Relaxed crystal structures

La5Sb4P (I4/mmm), relaxed in r2SCAN+rVV10:
{"group": "I4/mmm", "cell": {"a": 10.804, "c": 6.373}, "sites": [["La", "2a", 0, 0, 0], ["La", "8j", 0.2134, 0.5, 0], ["Sb", "8i", 0.2966, 0, 0], ["P", "2b", 0, 0, 0.5]]}

La5Sb4P (R-3m), relaxed in r2SCAN+rVV10:
{"group": "R-3m", "cell": {"a": 4.539, "c": 55.931}, "sites": [["P", "3a", 0, 0, 0], ["La", "6c", 0, 0, 0.0981], ["Sb", "6c", 0, 0, 0.2009], ["La", "6c", 0, 0, 0.304], ["Sb", "6c", 0, 0, 0.3972], ["La", "3b", 0, 0, 0.5]]}

La5Sb4P (C2/m), relaxed in r2SCAN+rVV10:
{"group": "C2/m", "cell": {"a": 15.107, "b": 4.539, "c": 11.167, "beta": 119.6}, "sites": [["P", "2a", 0, 0, 0], ["La", "4i", 0.1951, 0, 0.2877], ["Sb", "4i", 0.3967, 0, 0.5981], ["La", "4i", 0.5919, 0, 0.9058], ["Sb", "4i", 0.8025, 0, 0.1953], ["La", "2c", 0, 0, 0.5]]}

La5Sb4P (I4/m), relaxed in r2SCAN+rVV10:
{"group": "I4/m", "cell": {"a": 10.169, "c": 6.453}, "sites": [["P", "2a", 0, 0, 0], ["La", "2b", 0, 0, 0.5], ["La", "8h", 0.287, 0.9039, 0], ["Sb", "8h", 0.5958, 0.8012, 0]]}

La5Sb4P (P-3m1), relaxed in r2SCAN+rVV10:
{"group": "P-3m1", "cell": {"a": 4.54, "c": 111.829}, "sites": [["La", "1a", 0, 0, 0], ["P", "2d", "1/3", "2/3", 0.0148], ["La", "2d", "2/3", "1/3", 0.0294], ["P", "2c", 0, 0, 0.0443], ["La", "2d", "1/3", "2/3", 0.0589], ["P", "2d", "2/3", "1/3", 0.0739], ["La", "2c", 0, 0, 0.0883], ["Sb", "2d", "1/3", "2/3", 0.1057], ["La", "2d", "2/3", "1/3", 0.1227], ["Sb", "2c", 0, 0, 0.14], ["La", "2d", "1/3", "2/3", 0.157], ["Sb", "2d", "2/3", "1/3", 0.1743], ["La", "2c", 0, 0, 0.1914], ["Sb", "2d", "1/3", "2/3", 0.2086], ["La", "2d", "2/3", "1/3", 0.2257], ["Sb", "2c", 0, 0, 0.2429], ["La", "2d", "1/3", "2/3", 0.26], ["Sb", "2d", "2/3", "1/3", 0.2771], ["La", "2c", 0, 0, 0.2943], ["Sb", "2d", "1/3", "2/3", 0.3114], ["La", "2d", "2/3", "1/3", 0.3286], ["Sb", "2c", 0, 0, 0.3457], ["La", "2d", "1/3", "2/3", 0.3629], ["Sb", "2d", "2/3", "1/3", 0.38], ["La", "2c", 0, 0, 0.3971], ["Sb", "2d", "1/3", "2/3", 0.4143], ["La", "2d", "2/3", "1/3", 0.4314], ["Sb", "2c", 0, 0, 0.4486], ["La", "2d", "1/3", "2/3", 0.4657], ["Sb", "2d", "2/3", "1/3", 0.4829], ["La", "1b", 0, 0, 0.5]]}

La5Sb4P (P63/mmc), relaxed in r2SCAN+rVV10:
{"group": "P6_3/mmc", "cell": {"a": 4.51, "c": 38.096}, "sites": [["La", "2a", 0, 0, 0], ["Sb", "4f", "1/3", "2/3", 0.0507], ["La", "4f", "2/3", "1/3", 0.1014], ["Sb", "4e", 0, 0, 0.152], ["La", "4f", "1/3", "2/3", 0.2032], ["P", "2d", "2/3", "1/3", 0.25]]}

La5Sb4P (R3m), relaxed in r2SCAN+rVV10:
{"group": "R3m", "cell": {"a": 9.091, "c": 55.753}, "sites": [["Sb", "3a", 0, 0, 0], ["P", "9b", 0.4991, 0.5009, -0.0013], ["La", "3a", "2/3", "1/3", 0.0278], ["La", "9b", 0.1776, 0.8224, 0.0301], ["P", "3a", "1/3", "2/3", 0.0631], ["Sb", "9b", 0.833, 0.167, 0.0624], ["La", "3a", 0, 0, 0.0963], ["La", "9b", 0.4953, 0.5047, 0.0953], ["Sb", "3a", "2/3", "1/3", 0.1291], ["Sb", "9b", 0.1671, 0.8329, 0.1303], ["La", "3a", "1/3", "2/3", 0.1647], ["La", "9b", 0.832, 0.168, 0.1642], ["Sb", "3a", 0, 0, 0.1982], ["Sb", "9b", 0.5003, 0.4997, 0.1988], ["La", "3a", "2/3", "1/3", 0.2334], ["La", "9b", 0.1655, 0.8345, 0.2329], ["Sb", "3a", "1/3", "2/3", 0.2666], ["Sb", "9b", 0.8334, 0.1666, 0.2675], ["La", "3a", 0, 0, 0.3021], ["La", "9b", 0.4958, 0.5042, 0.3018]]}

La5Sb4P (R-3m), relaxed in r2SCAN+rVV10:
{"group": "R-3m", "cell": {"a": 4.539, "c": 111.846}, "sites": [["La", "6c", 0, 0, 0.0465], ["La", "6c", 0, 0, 0.1495], ["La", "6c", 0, 0, 0.2524], ["La", "6c", 0, 0, 0.3505], ["La", "6c", 0, 0, 0.4485], ["Sb", "3a", 0, 0, 0], ["Sb", "3b", 0, 0, 0.5], ["Sb", "6c", 0, 0, 0.0981], ["Sb", "6c", 0, 0, 0.2009], ["Sb", "6c", 0, 0, 0.3972], ["P", "6c", 0, 0, 0.3014]]}
